Relaxed structures from a DFT study of BHN(CH3)2 adsorbed on Mo(321)

They can include metastable forms and reference structures, such as a clean host or a free molecule. Learned potentials proposed many of the starting structures, and made any amorphous part.

A slab (BC2H7Mo66N), relaxed in rev-vdW-DF2 with the first 30 atoms held:
77
Lattice="9.9571 0 0 -1.9914 11.1768 0 0 0 25" pbc="T T F"
Mo 0 0 6
Mo 7.966 1.863 6
Mo 5.974 3.726 6
Mo 3.983 5.588 6
Mo 1.991 7.451 6
Mo 0 9.314 6
Mo 2.987 0.532 6.841
Mo 0.996 2.395 6.841
Mo 8.961 4.258 6.841
Mo 6.97 6.121 6.841
Mo 4.978 7.983 6.841
Mo 2.987 9.846 6.841
Mo 5.974 1.065 7.683
Mo 3.983 2.927 7.683
Mo 1.991 4.79 7.683
Mo 0 6.653 7.683
Mo 7.966 8.516 7.683
Mo 5.974 10.379 7.683
Mo 8.961 1.597 8.525
Mo 6.97 3.46 8.525
Mo 4.978 5.322 8.525
Mo 2.987 7.185 8.525
Mo 0.996 9.048 8.525
Mo -0.996 10.911 8.525
Mo 3.983 0.266 9.366
Mo 1.991 2.129 9.366
Mo 0 3.992 9.366
Mo 7.966 5.854 9.366
Mo 5.974 7.717 9.366
Mo 3.983 9.58 9.366
Mo 6.992 0.795 10.214
Mo 5 2.651 10.216
Mo 3.006 4.515 10.22
Mo 1.012 6.377 10.217
Mo -0.98 8.243 10.195
Mo 6.994 10.102 10.219
Mo 2.028 8.751 11.05
Mo 0.039 1.308 11.072
Mo 8.008 3.172 11.074
Mo 6.015 5.027 11.066
Mo 4.021 6.902 11.071
Mo 0.045 10.616 11.08
Mo 3.025 1.835 11.909
Mo 1.027 3.694 11.915
Mo -0.953 5.571 11.905
Mo 6.999 7.433 11.891
Mo 5.031 9.309 11.892
Mo 3.023 11.144 11.915
Mo 0.004 7.983 12.748
Mo 7.99 0.534 12.774
Mo 6.001 2.379 12.767
Mo 4.013 4.243 12.784
Mo 2.025 6.088 12.783
Mo 7.986 9.837 12.774
Mo 0.964 1.07 13.489
Mo 8.931 2.955 13.497
Mo 6.974 4.795 13.495
Mo 4.977 6.661 13.464
Mo 2.949 8.494 13.539
Mo 0.953 10.406 13.519
Mo 3.956 1.563 14.223
Mo 1.957 3.425 14.232
Mo 7.883 7.163 14.212
Mo 5.938 9.045 14.216
Mo 3.967 10.904 14.225
Mo 0.087 5.381 14.299
B 1.266 7.518 14.686
H 2.374 8.06 15.222
N 0.623 6.857 15.912
H -1 8.249 15.894
H 2.371 5.753 16.38
C -0.397 7.651 16.616
C 1.574 6.298 16.903
H -1.044 7.01 17.235
H 0.084 8.413 17.26
H 2.033 7.114 17.492
H 1.047 5.614 17.585

A slab (BC2H7Mo66N), relaxed in rev-vdW-DF2 with the first 30 atoms held:
77
Lattice="9.9571 0 0 -1.9914 11.1768 0 0 0 25" pbc="T T F"
Mo 0 0 6
Mo 7.966 1.863 6
Mo 5.974 3.726 6
Mo 3.983 5.588 6
Mo 1.991 7.451 6
Mo 0 9.314 6
Mo 2.987 0.532 6.841
Mo 0.996 2.395 6.841
Mo 8.961 4.258 6.841
Mo 6.97 6.121 6.841
Mo 4.978 7.983 6.841
Mo 2.987 9.846 6.841
Mo 5.974 1.065 7.683
Mo 3.983 2.927 7.683
Mo 1.991 4.79 7.683
Mo 0 6.653 7.683
Mo 7.966 8.516 7.683
Mo 5.974 10.379 7.683
Mo 8.961 1.597 8.525
Mo 6.97 3.46 8.525
Mo 4.978 5.322 8.525
Mo 2.987 7.185 8.525
Mo 0.996 9.048 8.525
Mo -0.996 10.911 8.525
Mo 3.983 0.266 9.366
Mo 1.991 2.129 9.366
Mo 0 3.992 9.366
Mo 7.966 5.854 9.366
Mo 5.974 7.717 9.366
Mo 3.983 9.58 9.366
Mo 6.986 0.787 10.195
Mo 5.001 2.65 10.22
Mo 3.007 4.515 10.212
Mo 1.015 6.377 10.214
Mo -0.977 8.248 10.216
Mo 6.987 10.106 10.216
Mo 0.042 1.293 11.067
Mo 8.008 3.165 11.071
Mo 6.013 5.033 11.068
Mo 4.021 6.892 11.071
Mo 2.026 8.759 11.065
Mo 0.041 10.637 11.081
Mo 3.032 1.842 11.908
Mo 1.034 3.68 11.915
Mo -0.957 5.576 11.899
Mo 7.005 7.423 11.908
Mo 5.008 9.288 11.88
Mo 3.03 11.161 11.912
Mo 7.969 0.521 12.756
Mo 5.998 2.383 12.77
Mo 3.995 4.255 12.773
Mo 2.003 6.114 12.761
Mo 0.028 7.98 12.78
Mo 8.018 9.825 12.779
Mo 8.926 2.992 13.47
Mo 6.932 4.818 13.484
Mo 4.925 6.646 13.498
Mo 2.991 8.531 13.481
Mo 1.001 10.407 13.487
Mo 0.923 1.025 13.61
Mo 3.99 1.573 14.228
Mo 1.99 3.466 14.212
Mo -0.016 5.324 14.216
Mo 7.935 7.147 14.235
Mo 6.013 9.031 14.237
Mo 3.943 10.921 14.248
B 7.046 11.003 14.728
N -0.039 0.686 15.63
H 6.557 10.107 15.623
H 8.506 2.291 15.676
H -0.713 10.268 16.09
C 9.221 1.765 16.344
C -1.195 11.115 16.597
H -0.018 2.492 16.755
H 1.571 0.604 17.006
H 8.608 1.346 17.167
H -1.824 10.729 17.421

A slab (BC2H7Mo66N), relaxed in rev-vdW-DF2 with the first 30 atoms held:
77
Lattice="9.9571 0 0 -1.9914 11.1768 0 0 0 25" pbc="T T F"
Mo 0 0 6
Mo 7.966 1.863 6
Mo 5.974 3.726 6
Mo 3.983 5.588 6
Mo 1.991 7.451 6
Mo 0 9.314 6
Mo 2.987 0.532 6.841
Mo 0.996 2.395 6.841
Mo 8.961 4.258 6.841
Mo 6.97 6.121 6.841
Mo 4.978 7.983 6.841
Mo 2.987 9.846 6.841
Mo 5.974 1.065 7.683
Mo 3.983 2.927 7.683
Mo 1.991 4.79 7.683
Mo 0 6.653 7.683
Mo 7.966 8.516 7.683
Mo 5.974 10.379 7.683
Mo 8.961 1.597 8.525
Mo 6.97 3.46 8.525
Mo 4.978 5.322 8.525
Mo 2.987 7.185 8.525
Mo 0.996 9.048 8.525
Mo -0.996 10.911 8.525
Mo 3.983 0.266 9.366
Mo 1.991 2.129 9.366
Mo 0 3.992 9.366
Mo 7.966 5.854 9.366
Mo 5.974 7.717 9.366
Mo 3.983 9.58 9.366
Mo 6.987 0.792 10.216
Mo 4.994 2.65 10.195
Mo 3.01 4.513 10.22
Mo 1.016 6.378 10.212
Mo -0.976 8.24 10.214
Mo 6.988 10.111 10.216
Mo 0.041 1.323 11.081
Mo 8.008 3.155 11.067
Mo 6.017 5.028 11.071
Mo 4.022 6.896 11.069
Mo 2.03 8.755 11.071
Mo 0.035 10.621 11.065
Mo 3.029 1.847 11.912
Mo 1.041 3.704 11.908
Mo -0.957 5.542 11.915
Mo 7.008 7.439 11.9
Mo 5.013 9.285 11.908
Mo 3.017 11.151 11.88
Mo 8.018 0.511 12.78
Mo 5.978 2.384 12.756
Mo 4.007 4.246 12.77
Mo 2.004 6.118 12.772
Mo 0.012 7.976 12.761
Mo 7.993 9.842 12.779
Mo 1.001 1.093 13.486
Mo 6.935 4.853 13.47
Mo 4.94 6.68 13.484
Mo 2.932 8.509 13.498
Mo 1 10.393 13.48
Mo 8.889 2.887 13.611
Mo 3.943 1.607 14.247
Mo 1.998 3.436 14.228
Mo -0.002 5.329 14.211
Mo 7.95 7.186 14.216
Mo 5.943 9.009 14.234
Mo 4.02 10.894 14.237
B 7.046 1.69 14.729
H 6.558 0.792 15.622
N 7.93 2.547 15.631
H 6.526 4.158 15.686
H 9.245 0.947 16.083
C 7.239 3.626 16.351
C 8.767 1.794 16.593
H 7.962 4.348 16.763
H -0.411 2.455 17.003
H 6.628 3.205 17.174
H 8.14 1.408 17.419
